Relaxed structures from a DFT study of these cases:
- tetrakis(dimethylamido)hafnium adsorbed on a full inhibitor layer of butanethiol (bound by BuSH → C4H9S* + ½ H2; 6.1 per nm²) on bare Co(0001)
- the reaction Hf(NMe2)4 → Hf(NMe2)3* + NMe2* (Hf(NMe2)4 = tetrakis(dimethylamido)hafnium) at a full inhibitor layer of butanethiol (bound by BuSH → C4H9S* + ½ H2; 6.1 per nm²) on bare Co(0001)
- the reaction [C4H9S]* + Hf(NMe2)4 → NMe2* + [C4H9S]Hf(NMe2)3 (Hf(NMe2)4 = tetrakis(dimethylamido)hafnium) at a full inhibitor layer of butanethiol (bound by BuSH → C4H9S* + ½ H2; 6.1 per nm²) on bare Co(0001)
- the reaction Hf(NMe2)4 → C8H23HfN4* + H* (by C-H scission; Hf(NMe2)4 = tetrakis(dimethylamido)hafnium) at a full inhibitor layer of butanethiol (bound by BuSH → C4H9S* + ½ H2; 6.1 per nm²) on bare Co(0001)
- tetrakis(dimethylamido)hafnium adsorbed on a full inhibitor layer of butanethiol (bound by BuSH → C4H9S* + ½ H2; 6.1 per nm²), less one molecule per cell, on bare Co(0001)
- the reaction Hf(NMe2)4 → C8H23HfN4* + H* (by C-H scission; Hf(NMe2)4 = tetrakis(dimethylamido)hafnium) at a full inhibitor layer of butanethiol (bound by BuSH → C4H9S* + ½ H2; 6.1 per nm²), less one molecule per cell, on bare Co(0001)
- the reaction [C4H9S]* + Hf(NMe2)4 → NMe2* + [C4H9S]Hf(NMe2)3 (Hf(NMe2)4 = tetrakis(dimethylamido)hafnium) at a full inhibitor layer of butanethiol (bound by BuSH → C4H9S* + ½ H2; 6.1 per nm²), less one molecule per cell, on bare Co(0001)
- the reaction Hf(NMe2)4 → Hf(NMe2)3* + NMe2* (Hf(NMe2)4 = tetrakis(dimethylamido)hafnium) at a full inhibitor layer of butanethiol (bound by BuSH → C4H9S* + ½ H2; 6.1 per nm²), less one molecule per cell, on bare Co(0001)

They can include metastable forms and reference structures, such as a clean host or a free molecule. Learned potentials proposed many of the starting structures, and made any amorphous part.

A slab (C44Co112H105HfN4S9, net moment 200.5 μB), relaxed in r2SCAN+rVV10 with the first 56 atoms held:
275
Lattice="13.0347 0 0 -6.5174 11.2884 0 0 0 35" pbc="T T F"
Co 3.724 0.537 6
Co 10.242 0.537 6
Co -0.466 1.344 6
Co 6.052 1.344 6
Co 1.862 2.15 6
Co 8.38 2.15 6
Co 4.19 2.957 6
Co 10.707 2.957 6
Co 0 3.763 6
Co 6.517 3.763 6
Co 2.328 4.569 6
Co 8.845 4.569 6
Co -1.862 5.375 6
Co 4.655 5.375 6
Co 0.465 6.182 6
Co 6.983 6.182 6
Co -3.724 6.988 6
Co 2.793 6.988 6
Co -1.397 7.794 6
Co 5.121 7.794 6
Co 0.931 8.601 6
Co 7.448 8.601 6
Co -3.259 9.407 6
Co 3.259 9.407 6
Co -0.931 10.213 6
Co 5.586 10.213 6
Co -5.121 11.02 6
Co 1.397 11.02 6
Co 5.121 0.269 8.001
Co 11.638 0.269 8.001
Co 0.931 1.075 8.001
Co 7.448 1.075 8.001
Co 3.259 1.881 8.001
Co 9.776 1.881 8.001
Co -0.931 2.688 8.001
Co 5.586 2.688 8.001
Co 1.397 3.494 8.001
Co 7.914 3.494 8.001
Co 3.724 4.3 8.001
Co 10.242 4.3 8.001
Co -0.465 5.107 8.001
Co 6.052 5.107 8.001
Co 1.862 5.913 8.001
Co 8.38 5.913 8.001
Co -2.328 6.719 8.001
Co 4.19 6.719 8.001
Co 0 7.526 8.001
Co 6.517 7.526 8.001
Co -4.19 8.332 8.001
Co 2.328 8.332 8.001
Co -1.862 9.138 8.001
Co 4.655 9.138 8.001
Co 0.466 9.945 8.001
Co 6.983 9.945 8.001
Co -3.724 10.751 8.001
Co 2.793 10.751 8.001
Co 10.732 2.952 10.049
Co 6.533 3.768 10.046
Co 8.841 4.585 10.047
Co 5.124 7.8 10.041
Co 3.734 0.548 10.089
Co 10.253 0.531 10.064
Co -0.454 1.342 10.092
Co 6.062 1.35 10.053
Co 1.881 2.15 10.066
Co 8.408 2.166 10.064
Co 4.194 2.975 10.074
Co 0.003 3.772 10.058
Co 2.33 4.577 10.077
Co -1.866 5.388 10.075
Co 4.664 5.384 10.06
Co 0.471 6.192 10.062
Co 6.988 6.197 10.075
Co -3.723 7.002 10.055
Co 2.786 6.999 10.069
Co -1.405 7.809 10.076
Co 0.917 8.602 10.064
Co 7.447 8.607 10.067
Co -3.258 9.403 10.069
Co 3.259 9.412 10.071
Co -0.929 10.233 10.063
Co 5.601 10.203 10.066
Co -5.113 11.024 10.065
Co 1.413 11.017 10.061
Co 7.47 1.081 11.933
Co 10.221 4.288 11.944
Co 5.173 0.291 12.034
Co 11.614 0.257 12.025
Co 1.002 1.073 12.025
Co 9.834 1.883 12.026
Co -0.929 2.696 12.028
Co 5.61 2.686 11.994
Co 1.384 3.475 12.004
Co 7.936 3.499 12.03
Co 3.738 4.32 12.015
Co -0.438 5.105 11.997
Co 6.061 5.06 11.974
Co 1.849 5.921 12.031
Co 8.405 5.934 12.019
Co -2.369 6.733 12.018
Co 4.169 6.72 12
Co -0.059 7.506 12.039
Co 6.494 7.53 12.018
Co -4.234 8.349 12.026
Co 2.287 8.325 11.985
Co 4.618 9.096 11.999
Co -1.811 9.214 12.03
Co 0.475 9.924 12.019
Co 7.01 9.99 12.024
Co -3.711 10.76 12.007
Co 2.785 10.766 12.043
Co 3.289 1.915 12.05
S 4.692 1.704 13.81
S 0.431 2.364 13.777
S 3.188 5.736 13.801
S 7.049 6.238 13.765
S -1.074 6.318 13.781
S -3.22 9.261 13.814
S 5.65 9.838 13.806
S 1.766 9.861 13.832
S 8.838 2.59 13.876
H 2.984 0.127 14.916
H 10.839 3.561 14.859
H 4.987 3.779 15.006
H 4.017 11.19 14.967
H 7.616 0.508 15.094
H 12.167 0.596 15.091
H 6.42 2.738 15.126
H 2.221 3.32 15.077
C 9.779 3.585 15.129
H 0.764 4.332 15.105
H 9.428 4.619 15.067
H 3.129 7.79 15.056
H -0.733 8.301 15.094
H -4.936 10.337 15.087
C -3.845 10.393 15.143
H -0.172 10.554 15.109
C 5.329 2.759 15.205
C 1.136 3.309 15.208
C 3.641 6.839 15.227
H 4.718 7.009 15.151
H 8.774 7.015 15.233
H 0.66 7.197 15.204
C -0.43 7.262 15.239
C 0.9 10.729 15.231
C 5.068 10.961 15.158
C 7.687 6.971 15.338
H 7.299 7.993 15.367
H 1.09 1.63 16.541
H 9.896 1.93 16.481
C 4.832 2.213 16.529
H -0.384 2.581 16.525
C 0.709 2.658 16.508
C 9.515 2.958 16.488
H 7.648 5.147 16.481
H -0.772 5.596 16.544
H 2.167 5.98 16.529
C 3.244 6.182 16.535
H -2.109 6.723 16.457
C -1.014 6.665 16.506
H 4.666 9.338 16.506
C -3.304 9.911 16.477
H 6.326 9.889 16.526
H -2.21 10.004 16.478
C 5.288 10.24 16.478
H 5.082 1.148 16.595
H 3.737 2.272 16.557
H 8.431 2.875 16.635
H 3.73 5.202 16.609
H 6.166 6.073 16.569
C 7.257 6.169 16.55
H -3.518 8.842 16.593
H 1.248 9.141 16.631
C 1.434 10.217 16.554
H 2.521 10.34 16.573
H -1.837 3.818 17.528
H 2.942 0.43 17.614
H 12.113 0.736 17.636
H -4.974 10.666 17.606
H 10.472 0.137 17.684
H 7.523 0.722 17.659
C 5.416 2.942 17.736
H 6.51 2.892 17.691
C 1.183 3.421 17.742
H 2.272 3.53 17.707
C 10.116 3.72 17.663
H 5.168 4.007 17.683
H 0.783 4.441 17.712
H 9.725 4.744 17.673
H 4.667 7.256 17.746
H 3.076 7.983 17.709
H -0.784 8.408 17.747
C -3.879 10.669 17.668
H -0.267 10.808 17.735
C 5.002 11.108 17.697
C 7.742 6.826 17.84
H 8.833 6.932 17.794
C 3.597 7.019 17.762
C -0.519 7.345 17.777
H 0.577 7.305 17.804
C 0.823 10.933 17.754
H 7.344 7.848 17.896
H 10.28 2.042 19.03
C 0.772 2.747 19.045
C 9.826 3.036 18.994
H 7.733 5.025 19.048
C -1.083 6.707 19.038
C -3.434 10.068 18.994
H 6.365 10.102 19.043
C 5.311 10.387 19.001
H 5.197 1.301 19.138
H 1.166 1.728 19.1
H 3.843 2.429 19.148
C 4.932 2.36 19.059
H -0.316 2.683 19.131
H 8.75 2.905 19.144
H 3.763 5.355 19.148
H -0.812 5.649 19.094
H 2.175 6.117 19.138
C 7.361 6.052 19.093
C 3.248 6.317 19.07
H -2.175 6.765 19.059
H -3.818 9.051 19.119
H 4.721 9.471 19.097
H -2.343 10.012 19.05
C 1.371 10.429 19.083
H 2.459 10.525 19.12
H 6.275 6.003 19.214
H 1.128 9.373 19.234
H 10.212 3.613 19.837
H -3.775 10.657 19.847
H 5.369 2.879 19.916
H 1.143 3.298 19.913
H 3.532 6.919 19.936
H -0.717 7.196 19.945
H 0.961 10.99 19.925
H 5.102 11.013 19.872
H 7.779 6.523 19.987
H 6.476 8.342 20.774
H -1.216 10.771 20.881
H -1.782 5.203 21.235
H 7.386 9.758 21.314
H 9.536 5.567 21.453
H -0.709 9.199 21.516
C 6.869 8.86 21.661
H 3.249 0.549 21.806
C -1.157 10.157 21.791
C -2.547 5.462 21.98
H 6.749 6.189 22.056
H 6.001 9.177 22.26
N 7.766 8.018 22.416
N -2.459 9.962 22.381
H -0.467 10.673 22.479
H -0.11 6.435 22.588
H -2.63 4.604 22.667
N -2.209 6.681 22.678
C -3.099 11.222 22.704
C 7.119 6.809 22.887
Hf -3.376 8.298 23.098
H -4.074 11.056 23.177
C -0.915 6.587 23.323
H 4.022 0.534 23.403
H 7.821 6.189 23.462
H 6.263 7.028 23.543
H -0.682 7.505 23.874
H -0.867 5.753 24.04
N -3.429 8.597 25.122
H -1.578 9.592 25.131
H 7.73 7.724 25.488
C -2.341 9.237 25.83
C -4.478 8.189 26.03
H -2.69 10.109 26.405
H -1.853 8.555 26.544
H -4.889 9.046 26.585
H -4.119 7.464 26.777

A slab (C44Co112H105HfN4S9, net moment 200.5 μB), relaxed in r2SCAN+rVV10 with the first 56 atoms held:
275
Lattice="13.0347 0 0 -6.5174 11.2884 0 0 0 35" pbc="T T F"
Co 3.724 0.537 6
Co 10.242 0.537 6
Co -0.466 1.344 6
Co 6.052 1.344 6
Co 1.862 2.15 6
Co 8.38 2.15 6
Co 4.19 2.957 6
Co 10.707 2.957 6
Co 0 3.763 6
Co 6.517 3.763 6
Co 2.328 4.569 6
Co 8.845 4.569 6
Co -1.862 5.375 6
Co 4.655 5.375 6
Co 0.465 6.182 6
Co 6.983 6.182 6
Co -3.724 6.988 6
Co 2.793 6.988 6
Co -1.397 7.794 6
Co 5.121 7.794 6
Co 0.931 8.601 6
Co 7.448 8.601 6
Co -3.259 9.407 6
Co 3.259 9.407 6
Co -0.931 10.213 6
Co 5.586 10.213 6
Co -5.121 11.02 6
Co 1.397 11.02 6
Co 5.121 0.269 8.001
Co 11.638 0.269 8.001
Co 0.931 1.075 8.001
Co 7.448 1.075 8.001
Co 3.259 1.881 8.001
Co 9.776 1.881 8.001
Co -0.931 2.688 8.001
Co 5.586 2.688 8.001
Co 1.397 3.494 8.001
Co 7.914 3.494 8.001
Co 3.724 4.3 8.001
Co 10.242 4.3 8.001
Co -0.465 5.107 8.001
Co 6.052 5.107 8.001
Co 1.862 5.913 8.001
Co 8.38 5.913 8.001
Co -2.328 6.719 8.001
Co 4.19 6.719 8.001
Co 0 7.526 8.001
Co 6.517 7.526 8.001
Co -4.19 8.332 8.001
Co 2.328 8.332 8.001
Co -1.862 9.138 8.001
Co 4.655 9.138 8.001
Co 0.466 9.945 8.001
Co 6.983 9.945 8.001
Co -3.724 10.751 8.001
Co 2.793 10.751 8.001
Co 10.73 2.951 10.049
Co 6.532 3.768 10.046
Co 8.84 4.584 10.047
Co 5.122 7.799 10.042
Co 3.733 0.548 10.089
Co 10.251 0.531 10.064
Co -0.456 1.341 10.093
Co 6.061 1.349 10.054
Co 1.879 2.149 10.065
Co 8.406 2.165 10.065
Co 4.194 2.974 10.073
Co 0.002 3.771 10.058
Co 2.329 4.575 10.077
Co -1.867 5.387 10.075
Co 4.663 5.381 10.059
Co 0.469 6.19 10.063
Co 6.986 6.196 10.078
Co -3.726 7.001 10.054
Co 2.785 6.997 10.067
Co -1.406 7.808 10.076
Co 0.915 8.599 10.064
Co 7.445 8.606 10.07
Co -3.259 9.402 10.069
Co 3.257 9.411 10.072
Co -0.93 10.232 10.063
Co 5.599 10.202 10.067
Co -5.114 11.024 10.066
Co 1.411 11.015 10.061
Co 7.47 1.079 11.935
Co 10.218 4.287 11.945
Co 5.172 0.293 12.034
Co 11.613 0.256 12.027
Co 1.001 1.074 12.023
Co 3.289 1.916 12.048
Co 9.834 1.882 12.024
Co -0.93 2.697 12.027
Co 5.609 2.686 11.993
Co 1.382 3.475 12.003
Co 7.935 3.497 12.029
Co 3.738 4.32 12.017
Co -0.44 5.106 11.999
Co 6.062 5.062 11.975
Co 1.848 5.92 12.028
Co 8.402 5.935 12.019
Co -2.371 6.735 12.013
Co 4.169 6.718 11.997
Co -0.063 7.503 12.039
Co 6.493 7.531 12.021
Co -4.235 8.349 12.027
Co 2.286 8.323 11.986
Co 4.617 9.094 12
Co -1.81 9.215 12.03
Co 0.475 9.921 12.018
Co 7.01 9.99 12.025
Co -3.71 10.758 12.008
Co 2.783 10.764 12.042
S 4.688 1.7 13.81
S 0.423 2.361 13.776
S 3.185 5.728 13.796
S 7.055 6.246 13.773
S -1.088 6.311 13.78
S -3.222 9.269 13.815
S 1.766 9.852 13.831
S 5.637 9.867 13.804
S 8.839 2.586 13.872
H 2.954 0.134 14.907
H 10.833 3.557 14.876
H 5.005 3.786 14.985
H 3.159 7.788 15.044
H 3.99 11.18 14.983
H 7.609 0.494 15.097
H 12.127 0.616 15.104
H 6.43 2.735 15.108
H 2.211 3.318 15.08
C 9.772 3.574 15.139
H 0.757 4.334 15.099
H 9.415 4.606 15.085
H 4.736 6.982 15.142
H -0.739 8.284 15.105
H -4.941 10.318 15.109
C -3.851 10.396 15.147
H -0.185 10.547 15.086
C 5.34 2.766 15.19
C 1.126 3.31 15.206
C 3.656 6.829 15.217
H 8.79 7.027 15.231
C -0.446 7.241 15.247
H 0.645 7.167 15.223
C 0.886 10.715 15.225
C 5.046 10.971 15.17
C 7.704 6.985 15.342
H 7.316 8.008 15.37
H -2.143 6.692 16.433
H 1.058 1.63 16.536
H 9.88 1.902 16.468
C 4.844 2.237 16.521
H -0.402 2.602 16.525
C 0.692 2.663 16.506
C 9.497 2.929 16.486
H 7.666 5.163 16.483
H -0.803 5.572 16.544
H 2.167 5.987 16.514
C 3.246 6.183 16.526
C -1.05 6.639 16.502
H 4.687 9.333 16.512
C -3.276 9.94 16.476
H 6.33 9.934 16.542
H -2.185 10.059 16.453
C 5.281 10.252 16.488
H 5.086 1.171 16.599
H 3.75 2.305 16.555
H 8.411 2.839 16.617
H 3.726 5.2 16.611
H 6.185 6.089 16.575
C 7.276 6.185 16.555
H -3.462 8.867 16.607
H 1.199 9.116 16.618
C 1.4 10.19 16.55
H 2.489 10.297 16.581
H 2.901 0.473 17.574
H 12.049 0.756 17.648
H -1.874 3.767 17.578
H 5.206 4.041 17.65
H 10.423 0.116 17.677
H 7.505 0.69 17.672
H 6.533 2.908 17.671
C 5.441 2.973 17.717
C 1.181 3.418 17.739
H 2.269 3.533 17.689
C 10.075 3.67 17.685
H 0.777 4.436 17.723
H 9.686 4.694 17.704
C 3.593 7.03 17.747
H 4.668 7.251 17.744
H 3.087 8 17.67
H -4.938 10.616 17.665
C -3.845 10.696 17.672
H -0.305 10.796 17.716
C 4.961 11.113 17.704
H 8.85 6.951 17.803
C -0.587 7.324 17.783
H 0.509 7.323 17.82
H -0.89 8.377 17.762
C 0.786 10.904 17.751
C 7.761 6.832 17.851
H 7.352 7.849 17.924
H 10.193 1.965 19.024
C 4.95 2.416 19.047
C 0.793 2.73 19.042
C 9.749 2.963 18.995
H 7.753 5.004 19.015
H -2.228 6.607 19.021
C -1.135 6.65 19.033
C -3.296 10.172 18.991
H -2.203 10.22 19.001
C 5.269 10.404 19.014
H 5.213 1.359 19.146
H 1.199 1.715 19.087
H 3.862 2.49 19.128
H -0.293 2.652 19.139
H 8.668 2.84 19.117
H -0.774 5.62 19.106
C 7.39 6.032 19.092
H 2.136 6.168 19.108
C 3.212 6.354 19.058
H 4.7 9.474 19.106
H 6.329 10.145 19.072
C 1.311 10.376 19.081
H 2.396 10.486 19.146
H 3.715 5.388 19.164
H 6.305 5.987 19.221
H -3.577 9.127 19.154
H 1.081 9.313 19.2
H -3.655 10.75 19.846
H 5.387 2.951 19.894
H 1.166 3.28 19.91
H 10.119 3.52 19.858
H 3.485 6.97 19.919
H -0.838 7.175 19.944
H 0.872 10.91 19.926
H 5.034 11.028 19.88
H 7.821 6.474 19.994
H 6.601 8.332 20.641
H -1.366 10.795 21.071
H -1.763 5.038 21.206
H -5.371 9.646 21.165
C 7.031 8.831 21.521
H -0.865 9.149 21.475
H 9.566 5.198 21.65
C -1.267 10.075 21.895
C -2.45 5.226 22.043
H 6.57 6.212 22.022
H 6.19 9.27 22.081
H 3.178 0.477 22.199
H -0.092 6.54 22.319
N 7.797 7.914 22.332
N -2.537 9.838 22.542
H -0.518 10.486 22.592
N -2.184 6.501 22.666
H -2.333 4.392 22.752
C 6.98 6.826 22.837
C -3.126 11.07 23.026
C -0.82 6.612 23.141
Hf -3.374 8.073 23.129
H 6.13 7.196 23.431
H 7.567 6.165 23.484
H -4.074 10.878 23.54
H -0.655 7.58 23.634
H 4.049 0.307 23.735
H -0.571 5.829 23.873
H -5.366 9.318 24.973
N -3.677 8.078 25.152
H -2.113 6.789 25.701
C -4.749 8.849 25.746
C -2.903 7.389 26.159
H 7.62 8.215 26.352
H -4.372 9.646 26.405
H -3.53 6.708 26.756
H -2.427 8.088 26.865

A slab (C40Co112H96HfN4S8, net moment 200.5 μB), relaxed in r2SCAN+rVV10 with the first 56 atoms held:
261
Lattice="13.0347 0 0 -6.5174 11.2884 0 0 0 35" pbc="T T F"
Co 3.724 0.537 6
Co 10.242 0.537 6
Co -0.466 1.344 6
Co 6.052 1.344 6
Co 1.862 2.15 6
Co 8.38 2.15 6
Co 4.19 2.957 6
Co 10.707 2.957 6
Co 0 3.763 6
Co 6.517 3.763 6
Co 2.328 4.569 6
Co 8.845 4.569 6
Co -1.862 5.375 6
Co 4.655 5.375 6
Co 0.465 6.182 6
Co 6.983 6.182 6
Co -3.724 6.988 6
Co 2.793 6.988 6
Co -1.397 7.794 6
Co 5.121 7.794 6
Co 0.931 8.601 6
Co 7.448 8.601 6
Co -3.259 9.407 6
Co 3.259 9.407 6
Co -0.931 10.213 6
Co 5.586 10.213 6
Co -5.121 11.02 6
Co 1.397 11.02 6
Co 5.121 0.269 8.001
Co 11.638 0.269 8.001
Co 0.931 1.075 8.001
Co 7.448 1.075 8.001
Co 3.259 1.881 8.001
Co 9.776 1.881 8.001
Co -0.931 2.688 8.001
Co 5.586 2.688 8.001
Co 1.397 3.494 8.001
Co 7.914 3.494 8.001
Co 3.724 4.3 8.001
Co 10.242 4.3 8.001
Co -0.465 5.107 8.001
Co 6.052 5.107 8.001
Co 1.862 5.913 8.001
Co 8.38 5.913 8.001
Co -2.328 6.719 8.001
Co 4.19 6.719 8.001
Co 0 7.526 8.001
Co 6.517 7.526 8.001
Co -4.19 8.332 8.001
Co 2.328 8.332 8.001
Co -1.862 9.138 8.001
Co 4.655 9.138 8.001
Co 0.466 9.945 8.001
Co 6.983 9.945 8.001
Co -3.724 10.751 8.001
Co 2.793 10.751 8.001
Co 10.259 0.547 10.045
Co 10.723 2.959 10.042
Co 2.323 4.581 10.049
Co 0.935 8.6 10.046
Co 3.272 9.406 10.043
Co 1.41 11.035 10.035
Co 3.737 0.551 10.089
Co -0.453 1.351 10.085
Co 6.068 1.355 10.071
Co 1.877 2.154 10.064
Co 8.394 2.17 10.073
Co 4.197 2.967 10.06
Co -0.004 3.781 10.058
Co 6.528 3.778 10.054
Co 8.836 4.586 10.055
Co -1.861 5.396 10.061
Co 4.675 5.39 10.06
Co 0.471 6.203 10.089
Co 7 6.187 10.072
Co -3.711 7.005 10.069
Co 2.807 6.98 10.072
Co -1.392 7.811 10.1
Co 5.126 7.801 10.066
Co 7.455 8.607 10.07
Co -3.244 9.402 10.083
Co -0.934 10.23 10.074
Co 5.599 10.204 10.069
Co -5.114 11.026 10.062
Co 3.723 4.312 11.94
Co 10.229 4.3 11.926
Co 0.502 9.95 11.946
Co 2.79 10.742 11.935
Co 5.177 0.292 12.045
Co 11.619 0.275 12.004
Co 0.988 1.079 12.019
Co 7.476 1.057 11.982
Co 3.279 1.91 12.049
Co 9.827 1.878 12.017
Co -0.947 2.7 12.024
Co 5.591 2.703 12.001
Co 1.38 3.493 11.997
Co 7.924 3.491 12.025
Co -0.465 5.107 12.006
Co 6.044 5.086 12.03
Co 1.865 5.882 12.041
Co 8.432 5.953 12.038
Co -2.317 6.71 12.046
Co 4.2 6.731 12.032
Co 6.505 7.52 11.985
Co -4.225 8.347 12.027
Co 2.311 8.332 11.971
Co 4.603 9.122 12.025
Co 6.999 9.982 12.025
Co -3.723 10.771 12
Co 0.006 7.587 12.062
Co -1.814 9.219 12.085
S 4.641 1.703 13.821
S 0.438 2.397 13.759
S 8.646 2.352 13.839
S -0.877 6.495 13.77
S -3.337 9.353 13.814
S 5.511 10.034 13.817
S 7.182 5.709 13.865
S 3.109 6.149 13.882
H 9.68 4.352 14.724
H 7.299 7.969 14.738
H 11.521 0.914 14.797
H 3.592 11.127 14.783
H 2.715 0.205 14.868
H 5.667 7.29 14.898
H 3.192 8.346 14.91
H 6.206 3.119 14.99
H 4.573 3.807 14.992
C 6.732 7.081 15.026
H 1.568 7.63 15.023
C 4.661 11.186 15.002
H 2.248 3.137 15.148
C 9.579 3.332 15.107
H 0.947 4.344 15.082
C 2.637 7.43 15.138
H -5.093 10.301 15.128
C -4.011 10.458 15.148
C 5.152 2.894 15.158
H 10.574 2.883 15.181
C 1.167 3.281 15.215
H -2.64 6.836 15.369
C -1.566 7.035 15.399
H -1.422 8.117 15.417
H 7.858 3.783 16.283
C 8.83 3.302 16.424
C 7.064 6.651 16.444
C 4.971 10.766 16.425
H 0.738 1.63 16.515
C 4.899 2.29 16.527
C 0.587 2.716 16.497
H -0.498 2.873 16.505
H -1.098 5.278 16.544
H 8.125 6.376 16.498
H 0.195 6.462 16.491
H 4.063 6.679 16.55
C 2.985 6.878 16.509
H 4.725 9.707 16.549
C -3.398 10.103 16.49
H -2.321 10.313 16.47
H 3.873 1.909 16.571
H 2.499 5.903 16.642
C -0.891 6.354 16.571
H 6.047 10.854 16.608
H 5.557 1.424 16.673
H 8.629 2.265 16.714
H 6.496 5.748 16.697
H -3.5 9.026 16.675
H 9.648 0.232 17.22
H 9.738 5.06 17.241
H 7.297 8.66 17.158
H 10.978 1.365 17.319
C 10.717 0.308 17.443
H 2.54 0.658 17.443
H 5.708 7.994 17.439
C 9.589 4.016 17.533
H 4.439 4.153 17.5
C 6.775 7.748 17.463
H 3.015 8.799 17.477
H 10.59 3.582 17.63
H 6.127 3.697 17.593
C -4.052 10.872 17.635
H 2.293 3.241 17.7
C 1.203 3.341 17.744
C 5.11 3.299 17.653
H 0.998 4.417 17.745
C 2.597 7.803 17.656
H 1.508 7.935 17.669
H -5.124 10.644 17.66
H -2.466 6.964 17.913
C -1.369 6.952 17.893
H -1.061 8.003 17.938
H -0.129 10.991 18.326
H 1.509 10.335 18.439
H 7.731 0.751 18.822
H 7.875 4.394 18.804
C 8.875 3.96 18.873
H 8.25 7.129 18.93
C 7.182 7.365 18.878
C 0.804 11.032 18.913
C 4.461 11.165 18.88
C 0.678 2.713 19.028
C 4.885 2.699 19.036
H 4.164 7.147 19.002
C 3.078 7.273 19
H 4.181 10.119 19.035
C -3.431 10.552 18.985
H -2.383 10.861 19.012
H 0.929 1.65 19.071
H 3.877 2.285 19.132
H -0.412 2.792 19.09
H -1.171 5.154 19.084
C -0.846 6.197 19.107
H 0.247 6.202 19.133
H 5.521 11.263 19.132
H 5.591 1.887 19.23
H 8.764 2.931 19.228
H 2.636 6.297 19.219
H 6.637 6.48 19.22
H -3.47 9.478 19.186
H 10.407 0.48 19.59
H 9.42 4.518 19.638
H 6.983 8.173 19.585
H 5.016 3.445 19.823
H 2.824 7.949 19.819
H -3.947 11.063 19.8
H 1.098 3.193 19.914
H -1.201 6.636 20.041
H -0.987 9.299 19.965
H 0.636 8.588 20.059
N 0.578 10.702 20.298
C -0.009 9.383 20.461
H 4.538 0.595 21.212
H 10.11 2.847 21.306
H 7.84 4.03 21.356
H -0.176 9.155 21.526
N 8.274 2.069 22.035
H 2.274 8.63 22.046
Hf 7.404 0.227 22.13
H 10.221 1.276 22.113
C 9.711 2.243 22.133
H 6.492 3.172 22.12
C 7.572 3.331 22.16
C 4.35 0.628 22.288
H 3.854 1.586 22.511
H -2.887 11.117 22.527
H 3.748 9.025 22.94
N 5.587 0.478 23.025
C 2.649 9.02 22.994
H 9.995 2.75 23.069
H 7.803 3.829 23.115
N 2.122 10.342 23.246
H 2.366 8.309 23.785
C 5.362 0.494 24.454
C 2.607 10.886 24.498
H 3.706 10.931 24.524
H 8.758 0.62 24.647
H 4.914 1.443 24.784
H -1.836 10.976 24.769
H 6.3 0.361 25
H 2.282 10.288 25.363
